Relaxed structures: amorphous SiO2/HfO2 with an oxide layer of 50% Ga and 50% Te

Each slab has the added oxide between SiO2 below and HfO2 above. Learned potentials melted, quenched and relaxed it. DFT then relaxed only its middle, for up to 12 steps.

A slab (Ga4Hf24O110Si24Te4), relaxed in r2SCAN:
166
Lattice="10.5 0 0 0 10.5 0 0 0 29" pbc="T T F"
O 1.396 0.926 5.05
O 4.021 1.155 5.092
O 2.792 8.955 5.097
O 6.609 2.054 5.245
O 0.823 3.657 5.356
Si 2.76 0.124 5.51
O 9.337 1.757 5.497
O 4.261 6.503 5.547
O 4.731 3.863 5.62
Si 0.438 2.083 5.74
Si 5.057 2.26 5.778
O 1.676 6.366 5.944
Si 2.963 7.455 5.928
O 9.622 5.495 6.157
Si 7.914 2.068 6.251
Si 0.707 5.04 6.294
Si 5.08 5.308 6.345
O 6.716 5.609 6.358
Si 8.201 5.135 6.927
O 8.079 3.522 6.955
O 2.84 0.066 7.13
O 0.707 1.94 7.322
O 7.493 1.018 7.441
O 5.08 1.998 7.391
O 3.342 8.028 7.405
O 5.368 9.921 7.704
O 1.086 4.467 7.806
O 4.499 5.243 7.875
Si 3.788 9.513 7.898
Si 6.01 0.874 8.12
O 8.447 5.785 8.384
Si 0.792 3.009 8.525
O 8.949 8.425 8.995
O 9.871 3.151 9.309
Si 9.106 6.838 9.407
O 0.746 9.608 9.407
Si 4.144 5.206 9.466
O 3.443 9.62 9.463
O 9.166 0.631 9.615
O 1.839 2.377 9.583
O 6.127 0.988 9.718
O 0.186 6.591 9.688
O 2.631 5.705 9.82
Si 9.682 9.614 9.838
O 4.302 3.663 10.005
Si 2.084 9.473 10.31
Si 9.373 2.051 10.389
O 5.125 6.078 10.435
Si 1.506 6.539 10.639
O 8.247 6.555 10.714
O 7.944 2.434 11.04
O 2.044 8.029 11
Si 1.679 1.802 11.1
Si 6.673 1.404 11.19
O 2.071 0.238 11.335
O 9.469 9.338 11.425
O 0.099 1.961 11.489
Si 4.24 3.228 11.573
O 5.416 2.147 11.912
O 2.784 2.601 11.972
O 7.221 0.155 12.061
O 1.137 5.879 12.064
Si 5.152 5.938 12.08
Si 7.948 6.602 12.273
O 4.384 4.551 12.476
O 6.68 5.658 12.59
Si 8.305 9.536 12.575
O 7.526 8.111 12.665
O 4.537 7.21 12.785
O 9.198 5.988 13.066
Si 0.283 6.139 13.436
O 4.419 9.846 13.824
O 8.98 9.815 13.993
O 0.499 7.594 14.115
Te 3.184 0.588 14.347
Ga 4.806 8.096 14.326
O 0.614 4.91 14.436
Ga 9.647 8.49 15.085
O 4.273 1.735 15.445
Te 7.836 4.44 15.366
O 6.24 8.209 15.359
O 1.051 1.958 15.532
O 3.684 7.187 15.507
O 7.16 2.703 15.569
O 2.472 10.067 15.762
O 8.74 7.116 15.856
Hf 0.773 3.8 16.067
Te 2.135 7.053 16.447
Ga 0.987 0.411 16.485
O 6.595 5.244 16.522
O 10.217 9.577 16.547
O 9.349 4.282 16.565
O 2.322 5.084 16.611
Te 5.784 1.536 16.668
Hf 7.045 7.331 16.878
O 5.207 3.024 17.581
O 7.922 8.782 18.021
O 0.841 3.45 18.128
O 2.702 7.299 18.215
O 5.399 8.008 18.172
O 4.877 0.534 18.305
O 0.74 0.683 18.294
O 7.839 0.655 18.608
O 7.968 3.406 18.618
O 4.443 5.403 18.598
O 7.804 6.036 18.573
Hf 9.564 9.923 18.577
Hf 2.522 4.765 18.743
Hf 6.238 4.487 18.764
O 0.76 5.868 18.786
Hf 9.609 4.638 18.925
Hf 6.33 9.626 18.995
O 10.265 8.469 19.614
O 2.853 3 19.665
Hf 4.511 7.129 19.908
Hf 1.023 1.835 19.967
Hf 4.41 1.661 20.053
Hf 7.97 1.998 20.099
O 6.021 2.974 20.137
Hf 1.334 7.4 20.124
O 9.846 3.092 20.24
Ga 7.739 6.834 20.305
O 9.704 0.561 20.415
O 6.396 8.232 20.437
O 3.015 8.364 20.393
O 2.658 0.67 20.539
O 6.164 5.672 20.512
O 2.726 5.76 20.508
O 6.149 0.466 20.573
O 9.402 5.804 20.559
O 0.941 1.675 22.174
O 4.451 1.675 22.176
O 7.941 1.675 22.177
O 0.945 6.926 22.174
O 4.449 6.924 22.175
O 7.943 6.925 22.175
O 0.945 4.395 22.363
O 4.447 4.394 22.365
O 7.949 4.395 22.367
O 0.941 9.646 22.377
O 4.445 9.645 22.374
O 7.939 9.644 22.376
Hf 2.693 0.257 22.658
Hf 6.193 0.262 22.663
Hf 9.69 0.258 22.66
Hf 2.697 5.509 22.652
Hf 6.198 5.512 22.652
Hf 9.697 5.51 22.653
Hf 0.943 2.922 23.757
Hf 4.445 2.923 23.759
Hf 7.945 2.924 23.761
Hf 0.942 8.169 23.763
Hf 4.444 8.17 23.763
Hf 7.94 8.169 23.764
O 2.693 1.623 24.13
O 6.194 1.627 24.14
O 9.691 1.624 24.133
O 2.693 6.87 24.13
O 6.194 6.872 24.134
O 9.694 6.872 24.132
O 2.694 4.065 24.177
O 6.196 4.069 24.178
O 9.698 4.067 24.183
O 2.693 9.313 24.186
O 6.19 9.316 24.192
O 9.689 9.313 24.188

A slab (Ga4Hf24O110Si24Te4), relaxed in r2SCAN:
166
Lattice="10.5 0 0 0 10.5 0 0 0 29" pbc="T T F"
O 1.267 0.123 5.083
O 0.49 7.967 5.188
O 6.557 0.323 5.278
O 2.345 2.781 5.255
O 9.202 10.196 5.324
O 3.813 0.568 5.395
O 9.549 5.747 5.576
Si 2.338 1.19 5.713
O 1.743 5.409 5.741
O 5.148 8.707 5.684
Si 0.176 9.542 5.656
O 7.135 4.186 5.902
Si 5.132 10.328 5.941
O 4.388 4.452 5.969
Si 0.481 6.482 5.974
O 7.004 6.656 5.997
Si 2.765 4.144 6.111
Si 7.849 10.387 6.209
Si 8.097 5.47 6.277
Si 6.256 7.944 6.616
Si 5.749 4.013 6.792
O 7.51 8.94 6.88
O 1.971 1.234 7.297
O 5.652 2.505 7.346
O 0.181 9.492 7.27
O 7.8 0.941 7.47
O 0.517 6.892 7.548
O 5.297 0.058 7.566
O 2.685 3.723 7.681
O 8.501 5.274 7.852
O 5.387 7.601 7.946
Si 6.307 1.23 8.118
O 5.978 4.854 8.182
Si 0.326 8.301 8.338
Si 2.272 2.344 8.426
O 1.797 8.642 8.896
Si 7.395 4.884 8.972
O 0.997 2.965 9.355
O 3.233 1.683 9.54
O 9.812 8.036 9.532
Si 5.16 7.667 9.583
O 6.471 0.866 9.703
O 7.46 3.486 9.803
O 4.712 6.17 9.866
O 0.278 5.581 10.163
O 7.534 5.943 10.15
O 3.935 8.538 10.206
O 2.799 4.462 10.312
Si 1.196 4.227 10.403
Si 2.337 8.724 10.396
O 6.473 8.108 10.536
Si 10.42 7.069 10.73
Si 3.084 0.981 11.006
Si 4.093 5.188 10.951
O 2.1 10.206 11.001
O 1.326 7.734 11.244
Si 6.123 0.726 11.301
Si 6.808 3.559 11.316
O 5.308 4.165 11.307
Si 7.507 7.07 11.295
O 4.55 0.491 11.352
O 9.11 7.212 11.711
O 6.646 2.105 11.926
O 0.78 3.908 11.941
O 2.55 1.959 12.18
O 3.594 6.057 12.175
O 7.924 4.232 12.284
O 6.681 10.261 12.523
O 6.914 6.625 12.776
Te 1.308 2.704 13.399
Ga 2.919 5.6 13.745
Te 7.936 5.345 13.849
O 4.665 0.778 13.988
Si 6.156 0.136 14.056
O 2.643 3.816 14.121
O 1.356 6.403 14.104
O 6.404 4.459 14.573
O 4.446 6.413 14.613
O 1.126 9.045 14.582
O 5.979 9.157 14.815
O 7.032 1.205 14.937
O 1.942 1.46 14.98
Te 4.221 8.331 15.072
Si 1.054 7.546 15.186
Ga 3.741 1.278 15.442
O 7.445 6.58 15.662
O 10.039 7.281 15.746
Ga 1.264 10.371 15.802
Ga 5.688 5.847 15.981
Hf 6.558 2.801 16.071
O 8.294 3.733 16.288
O 2.318 7.512 16.269
O 3.16 10.245 16.38
O 4.904 7.586 16.701
O 5.046 4.348 16.815
O 10.246 10.417 16.788
O 4.828 1.744 16.859
Te 8.719 7.05 17.137
O 9.912 5.642 17.776
O 7.404 2.172 17.99
O 7.382 5.657 18.039
Hf 8.99 0.582 18.106
O 10.098 2.369 18.104
O 2.185 5.649 18.131
O 7.571 9.641 18.051
O 2.54 2.328 18.229
Hf 8.85 3.953 18.239
Hf 3.243 7.545 18.167
O 2.049 9.289 18.279
Hf 3.508 0.367 18.42
Hf 3.589 4.176 18.411
O 4.554 9.03 18.819
O 4.545 6.132 18.925
O 10.28 0.373 19.639
O 5.113 0.774 19.561
Hf 1.017 2.333 19.629
O 5.117 3.788 19.63
Hf 0.84 5.829 19.649
O 10.262 7.563 19.578
Hf 6.394 9.424 19.589
Hf 6.296 5.699 19.701
Hf 6.389 2.24 19.766
O 10.339 4.097 19.82
Hf 0.854 9.179 19.816
O 2.33 0.569 20.15
O 7.646 4.006 20.084
O 2.313 7.48 20.134
O 7.089 7.549 20.102
O 7.63 0.59 20.203
O 2.36 4.031 20.16
O 1.167 2.287 21.812
O 6.414 2.293 21.817
O 1.159 5.791 21.816
O 6.411 5.787 21.802
O 1.161 9.282 21.818
O 6.414 9.283 21.811
O 3.691 2.285 22.011
O 8.94 2.29 22.006
O 3.685 5.787 22.004
O 8.938 5.79 22.015
O 3.688 9.285 22.006
O 8.939 9.291 22.018
Hf 2.576 0.536 22.297
Hf 7.827 0.54 22.301
Hf 2.575 4.036 22.295
Hf 7.824 4.04 22.296
Hf 2.571 7.537 22.299
Hf 7.826 7.539 22.296
Hf 5.16 2.287 23.4
Hf 10.411 2.289 23.395
Hf 5.161 5.786 23.387
Hf 10.409 5.788 23.403
Hf 5.16 9.284 23.393
Hf 10.412 9.288 23.405
O 1.204 0.538 23.768
O 4.013 0.535 23.824
O 6.453 0.536 23.769
O 9.264 0.545 23.829
O 1.204 4.04 23.768
O 4.013 4.038 23.821
O 6.454 4.043 23.768
O 9.262 4.037 23.825
O 1.203 7.539 23.777
O 4.013 7.536 23.82
O 6.453 7.533 23.764
O 9.261 7.54 23.83

A slab (Ga4Hf24O110Si24Te4), relaxed in r2SCAN:
166
Lattice="10.5 0 0 0 10.5 0 0 0 30" pbc="T T F"
O 7.506 3.908 5.498
O 5.923 6.235 5.688
O 10.264 2.8 5.775
Si 8.931 3.667 6.284
O 4.933 3.802 6.331
Si 6.281 4.722 6.259
O 3.517 6.931 6.316
O 5.306 8.948 6.329
O 1.143 0.468 6.405
O 2.437 2.69 6.412
O 4.754 1.205 6.623
O 9.44 5.187 6.594
Si 5.055 7.336 6.553
Si 0.943 2.064 6.691
O 1.452 8.335 6.811
Si 3.985 2.627 6.96
O 1.377 5.684 7.136
Si 2.263 7.018 7.32
Si 4.836 10.209 7.288
Si 1.723 9.815 7.39
O 8.547 2.899 7.667
O 6.855 5.044 7.748
O 3.308 9.922 7.715
Si 10.419 5.594 7.815
O 5.298 7.05 8.14
O 0.447 2.175 8.26
O 3.798 2.827 8.565
O 10.167 6.987 8.592
O 5.816 10.239 8.594
Si 6.586 6.3 8.733
Si 9.658 3 8.845
O 7.691 7.498 8.798
O 1.031 9.946 8.812
O 2.628 7.058 8.9
O 10.247 4.505 8.997
Si 9.068 7.555 9.623
O 9.086 2.125 10.019
Si 4.097 2.645 10.123
O 9.463 9.05 10.1
Si 5.658 0.126 10.182
O 5.456 3.428 10.323
O 6.455 5.75 10.259
Si 0.498 9.579 10.265
O 4.329 1.061 10.434
Si 2.346 7.059 10.494
O 6.9 0.964 10.819
O 1.719 5.603 10.925
O 9.084 6.514 10.877
O 1.31 8.28 10.864
O 5.471 9.258 10.995
O 3.012 3.271 11.14
O 0.607 0.381 11.216
Si 8.029 2.04 11.233
Si 6.275 4.459 11.247
O 3.701 7.327 11.326
O 7.606 3.561 11.541
O 0.536 3.138 11.582
Si 1.798 4.174 11.722
Si 0.115 1.646 12.124
Si 4.646 8.404 12.102
O 9.019 1.534 12.418
O 5.571 4.792 12.628
Te 9.517 6.95 12.686
O 8.309 8.318 12.814
O 3.575 9.462 12.824
O 5.541 7.796 13.233
O 1.867 4.606 13.284
O 0.89 1.483 13.541
O 8.299 5.837 13.545
Te 3.622 0.506 13.887
Ga 7.039 7.217 14.047
Ga 5.608 4.271 14.375
O 10.085 9.848 14.47
Si 0.686 0.505 14.829
O 3.849 3.909 14.84
Si 2.451 4.639 14.803
O 6.41 2.784 15.037
O 2.209 10.356 14.978
O 4.949 0.141 15.102
O 6.062 5.918 15.163
O 2.72 6.263 15.302
O 7.92 8.166 15.414
Si 8.965 9.371 15.595
O 8.057 0.231 15.944
O 1.332 4.217 15.912
O 0.323 1.285 16.165
Hf 6.01 1.431 16.363
Te 1.319 6.765 16.507
Ga 5.339 6.579 16.661
O 9.995 8.883 16.795
Ga 9.087 1.476 16.872
O 9.169 3.311 16.939
O 5.052 8.34 17.014
O 4.542 2.504 17.099
O 2.096 8.21 17.398
Hf 0.429 3.86 17.805
O 7.285 1.967 17.942
O 4.299 5.768 17.916
O 6.909 6.61 17.889
O 1.673 5.626 18.049
Te 7.253 8.514 18.11
O 5.471 0.166 18.209
O 9.564 0.381 18.341
Hf 4.011 3.768 18.431
O 9.51 5.328 18.351
Hf 0.47 9.405 18.516
O 2.323 10.392 18.497
Hf 4.075 9.2 18.554
O 2.052 2.908 18.733
Hf 7.952 3.835 18.719
O 5.987 4.273 18.861
O 8.837 8.209 19.188
O 9.87 2.956 19.357
O 6.054 8.273 19.556
Hf 5.649 6.181 19.749
O 3.742 7.688 19.823
O 0.727 7.779 19.75
Hf 5.981 1.259 19.89
O 4.258 2.402 19.939
Hf 2.507 1.262 19.968
Hf 2.268 6.411 19.977
Hf 9.502 6.471 19.981
Hf 9.152 1.262 20.087
O 7.531 2.599 20.331
O 7.653 5.495 20.336
O 7.532 0.008 20.433
O 0.57 0.202 20.394
O 3.923 5.124 20.381
O 4.089 10.443 20.416
O 0.607 5.26 20.499
O 2.317 1.143 22.091
O 5.818 1.147 22.091
O 9.318 1.142 22.093
O 2.316 6.39 22.075
O 5.814 6.394 22.075
O 9.32 6.391 22.079
O 2.317 3.861 22.276
O 5.819 3.865 22.278
O 9.321 3.861 22.274
O 2.316 9.116 22.283
O 5.819 9.119 22.286
O 9.317 9.115 22.282
Hf 0.569 4.978 22.557
Hf 4.067 4.977 22.557
Hf 7.571 4.977 22.555
Hf 0.567 10.229 22.574
Hf 4.067 10.229 22.573
Hf 7.569 10.231 22.576
Hf 2.318 2.393 23.674
Hf 5.819 2.395 23.673
Hf 9.32 2.395 23.673
Hf 2.316 7.636 23.665
Hf 5.817 7.637 23.665
Hf 9.317 7.639 23.666
O 4.069 1.095 24.049
O 0.571 6.341 24.034
O 4.066 6.34 24.032
O 7.566 6.343 24.028
O 0.571 1.096 24.05
O 7.569 1.097 24.05
O 0.568 3.539 24.092
O 4.067 3.538 24.09
O 7.571 3.54 24.088
O 0.565 8.783 24.096
O 4.066 8.781 24.094
O 7.568 8.783 24.098

A slab (Ga4Hf24O110Si24Te4), relaxed in r2SCAN:
166
Lattice="10.5 0 0 0 10.5 0 0 0 29" pbc="T T F"
O 0.204 5.249 5.171
O 2.096 7.242 5.304
O 9.776 2.42 5.426
O 10 7.893 5.526
O 7.37 8.236 5.509
O 7.091 1.838 5.571
O 4.869 7.239 5.64
O 8.949 10.359 5.635
Si 0.604 6.722 5.791
Si 10.411 3.842 6.008
Si 8.625 1.405 6.057
Si 3.409 7.758 6.149
Si 8.78 8.806 6.108
O 4.255 3.054 6.176
O 3.461 9.398 6.173
Si 6.324 7.329 6.362
Si 5.748 2.313 6.459
O 1.421 3.504 6.591
O 7.015 5.874 6.551
O 9.135 4.276 6.92
O 5.224 0.851 6.98
Si 2.862 2.906 7.097
Si 3.783 0.12 7.204
O 2.651 1.291 7.167
O 6.499 3.457 7.331
Si 7.624 4.631 7.375
O 0.657 6.54 7.409
O 3.221 7.095 7.627
O 8.755 1.414 7.701
O 6.136 8.044 7.825
O 8.639 8.682 7.756
Si 1.826 6.92 8.45
O 3.176 3.6 8.556
Si 7.291 8.768 8.715
O 3.758 9.966 8.665
O 7.843 4.937 8.939
O 7.026 10.352 8.963
Si 8.088 1.075 9.147
O 1.633 8.454 9.052
O 7.31 2.353 9.738
Si 3.004 9.018 9.73
O 5.507 4.068 9.848
O 1.766 5.998 9.758
Si 3.973 3.636 9.977
Si 7.102 3.925 10.008
O 7.455 8.02 10.149
O 9.241 0.707 10.213
O 3.713 7.645 10.343
O 1.174 1.566 10.351
O 3.757 2.13 10.551
O 9.746 3.291 10.618
Si 2.887 6.318 10.914
Si 10.186 1.782 11.005
O 3.514 4.824 11.019
O 2.798 10.047 10.959
Si 2.539 1.162 11.053
O 7.57 4.502 11.472
Te 9.477 4.936 11.764
Si 7.658 7.856 11.764
O 8.806 6.846 12.205
O 2.421 6.716 12.396
O 6.244 7.209 12.418
O 7.832 9.316 12.44
O 5.704 0.422 12.499
O 10.218 1.607 12.583
O 2.53 1.341 12.651
Si 7.016 10.411 13.312
O 9.482 4.191 13.464
Hf 4.132 0.884 13.562
Te 5.578 5.881 13.582
Ga 2.323 8.029 13.613
O 4.824 2.787 13.759
O 7.872 1.106 13.923
O 3.785 9.253 14.017
O 0.877 8.975 14.109
Hf 9.506 2.19 14.36
O 6.326 9.604 14.602
O 6.944 5.261 14.691
O 5.13 7.163 14.92
Si 5.012 8.789 15.046
Si 4.103 3.143 15.152
O 3.263 4.514 15.175
O 2.166 7.037 15.246
O 10.435 0.773 15.388
O 3.233 1.74 15.383
O 0.774 3.322 15.472
Hf 1.472 5.117 15.822
Hf 0.932 8.56 15.992
Ga 1.449 1.466 16.078
O 8.38 3.016 16.078
Ga 6.853 3.999 16.061
O 10.379 6.561 16.182
O 5.233 3.224 16.308
O 4.642 9.22 16.53
O 1.972 10.121 16.762
Te 9.101 6.512 17.611
O 9.98 8.59 17.618
O 2.003 5.328 17.806
O 1.707 2.012 17.852
O 7.098 4.499 17.87
O 9.83 4.671 17.881
O 2.119 7.865 17.929
O 7.325 8.542 17.86
O 7.226 1.184 17.964
O 9.749 1.249 17.992
Hf 3.527 9.657 18.095
Hf 8.575 2.931 18.2
O 4.145 1.227 18.29
Te 3.538 3.073 18.296
Hf 8.545 10.097 18.29
Si 3.154 6.509 18.606
O 4.296 5.317 18.781
O 4.306 7.724 18.759
O 10.124 6.63 19.319
Hf 0.676 1.289 19.423
Hf 6.181 8.248 19.43
Hf 5.945 1.236 19.478
Hf 0.732 4.739 19.453
Ga 6.077 4.768 19.494
Hf 0.764 8.409 19.458
O 5.012 3.103 19.584
O 4.986 9.929 19.569
O 10.171 3.049 19.725
O 10.068 9.995 19.738
O 2.12 10.007 19.764
O 7.459 2.925 19.938
O 2.275 3.205 19.882
O 7.027 6.43 19.887
O 2.161 6.494 19.967
O 7.438 10.012 19.978
O 0.973 1.265 21.572
O 6.221 1.264 21.573
O 0.972 4.763 21.57
O 6.221 4.764 21.575
O 0.971 8.269 21.571
O 6.222 8.263 21.571
O 3.501 1.268 21.767
O 8.751 1.261 21.772
O 3.5 4.767 21.768
O 8.748 4.76 21.768
O 3.499 8.269 21.764
O 8.749 8.265 21.77
Hf 2.386 3.017 22.055
Hf 7.635 3.011 22.058
Hf 2.386 6.519 22.052
Hf 7.636 6.513 22.057
Hf 2.383 10.018 22.053
Hf 7.635 10.014 22.058
Hf 4.969 1.265 23.158
Hf 10.223 1.263 23.16
Hf 4.972 4.766 23.16
Hf 10.223 4.762 23.155
Hf 4.969 8.266 23.155
Hf 10.222 8.266 23.158
O 1.017 3.017 23.528
O 6.266 3.013 23.532
O 1.018 6.518 23.525
O 6.268 6.517 23.531
O 1.014 10.018 23.527
O 6.26 10.014 23.526
O 3.824 3.017 23.584
O 9.076 3.014 23.585
O 3.826 6.518 23.579
O 9.078 6.512 23.58
O 3.819 10.018 23.583
O 9.071 10.014 23.591

A slab (Ga4Hf24O110Si24Te4), relaxed in r2SCAN:
166
Lattice="10.5 0 0 0 10.5 0 0 0 29" pbc="T T F"
O 7.592 0.254 5.115
O 5.003 0.852 5.105
O 8.409 8.034 5.12
O 10.147 10.115 5.341
O 2.281 0.068 5.391
O 7.334 5.437 5.492
O 4.732 4.597 5.555
Si 8.635 9.6 5.642
O 6.743 2.852 5.66
Si 6.46 1.243 5.775
O 2.041 4.934 5.829
Si 3.574 0.929 5.903
O 3.147 2.494 5.858
O 9.927 5.965 5.925
Si 8.407 6.592 5.951
Si 6.264 4.363 6.11
Si 3.355 4.049 6.243
Si 0.918 10.482 6.289
Si 0.693 5.272 6.696
O 0.814 1.424 7.012
O 8.428 9.501 7.252
O 3.861 0.274 7.379
O 6.341 0.931 7.368
O 0.218 3.897 7.361
O 7.872 6.981 7.443
O 0.94 9.397 7.493
O 5.873 8.886 7.559
O 6.105 4.55 7.742
O 3.555 4.084 7.869
O 1.153 6.205 7.924
Si 7.405 8.448 7.947
Si 5.293 10.36 8.02
Si 0.314 2.493 8.102
O 9.287 2.164 8.495
Si 4.897 4.13 8.783
Si 0.393 9.388 9.076
O 10.34 7.905 9.344
O 1.283 2.672 9.375
Si 0.636 6.522 9.384
O 9.612 10.313 9.396
O 5.432 2.824 9.559
O 7.33 8.49 9.565
O 5.258 10.176 9.622
Si 9.075 1.258 9.854
O 4.789 5.289 9.891
O 10.141 5.48 10.126
O 2.006 6.567 10.236
O 1.498 9.687 10.255
O 7.55 1.418 10.352
Si 6.065 9.004 10.477
O 5.053 7.747 10.776
Si 6.259 2.286 10.858
Si 1.001 2.549 10.965
O 10.137 1.656 11.051
Si 4.944 6.192 11.204
O 2.465 2.258 11.554
O 5.109 1.514 11.665
Si 10.243 5.162 11.716
Si 2.205 6.623 11.828
O 6.574 9.67 11.816
O 6.85 3.39 11.899
O 0.594 3.816 11.86
Si 1.785 9.519 11.874
O 3.608 5.869 12.13
O 6.226 5.867 12.126
O 3.076 10.426 12.204
Si 3.632 1.426 12.285
O 8.804 5.046 12.349
O 2.464 8.109 12.301
O 0.751 6.213 12.497
Si 7.254 4.755 12.696
O 0.483 9.629 12.813
O 8.346 7.713 13.155
Ga 7.183 9.136 13.399
O 3.804 1.82 13.84
Hf 9.749 8.648 14.118
O 7.217 4.668 14.32
O 5.502 9.438 14.332
O 8.481 10.069 14.356
Ga 4.369 0.435 14.829
Te 4.381 7.887 14.775
O 3.109 9.6 14.995
O 6.089 7.102 15.168
Te 0.205 2.181 15.442
O 8.934 7.276 15.792
O 0.587 8.501 15.819
Te 6.762 2.82 15.988
Hf 7.43 5.96 16.014
O 1.547 1.105 16.155
O 5.193 1.096 16.283
O 5.424 4.104 16.312
O 9.411 1.235 16.405
Ga 1.882 9.746 16.357
O 0.455 3.648 16.592
O 4.05 7.881 16.607
O 8.092 4.064 16.684
Hf 9.954 7.844 17.482
O 6.498 2.365 17.894
O 6.25 6.17 17.881
O 3.157 10.101 17.851
O 8.79 6.095 17.972
O 0.68 9.539 18.012
O 8.65 9.443 18.053
O 3.655 5.79 18.16
Hf 9.871 0.615 18.324
Hf 4.963 0.809 18.276
Hf 4.905 4.24 18.331
Hf 10.043 4.425 18.258
O 5.793 9.426 18.28
O 3.765 2.549 18.398
O 0.758 6.499 18.426
Hf 4.86 7.613 18.419
O 9.287 2.562 18.59
O 1.213 1.165 19.37
O 1.203 4.088 19.386
Te 2.184 9.94 19.534
Hf 2.303 5.894 19.616
Hf 7.601 2.558 19.703
O 6.384 4.255 19.706
Hf 7.573 6.115 19.666
Hf 7.372 9.433 19.691
O 6.385 0.863 19.816
Ga 2.416 2.684 19.762
O 3.468 7.661 19.958
O 6.267 7.667 19.98
O 3.658 0.612 20.11
O 8.866 0.612 20.101
O 8.902 4.457 20.099
O 8.815 7.773 20.115
O 3.615 4.298 20.18
O 2.453 2.519 21.77
O 7.701 2.523 21.781
O 2.45 6.023 21.774
O 7.697 6.025 21.787
O 2.448 9.514 21.77
O 7.695 9.518 21.783
O 4.981 2.519 21.971
O 10.228 2.521 21.975
O 4.98 6.019 21.968
O 10.226 6.02 21.975
O 4.977 9.516 21.976
O 10.224 9.516 21.979
Hf 3.868 0.767 22.253
Hf 9.116 0.768 22.265
Hf 3.866 4.268 22.253
Hf 9.114 4.269 22.268
Hf 3.863 7.767 22.256
Hf 9.11 7.769 22.269
Hf 1.206 2.517 23.358
Hf 6.451 2.517 23.365
Hf 1.201 6.017 23.361
Hf 6.445 6.018 23.368
Hf 1.204 9.514 23.36
Hf 6.449 9.516 23.368
O 2.499 0.765 23.724
O 7.746 0.77 23.736
O 2.499 4.264 23.727
O 7.745 4.265 23.742
O 2.499 7.77 23.734
O 7.746 7.772 23.747
O 0.059 0.768 23.787
O 5.304 0.769 23.787
O 0.058 4.271 23.789
O 5.303 4.271 23.784
O 0.057 7.765 23.791
O 5.302 7.764 23.787
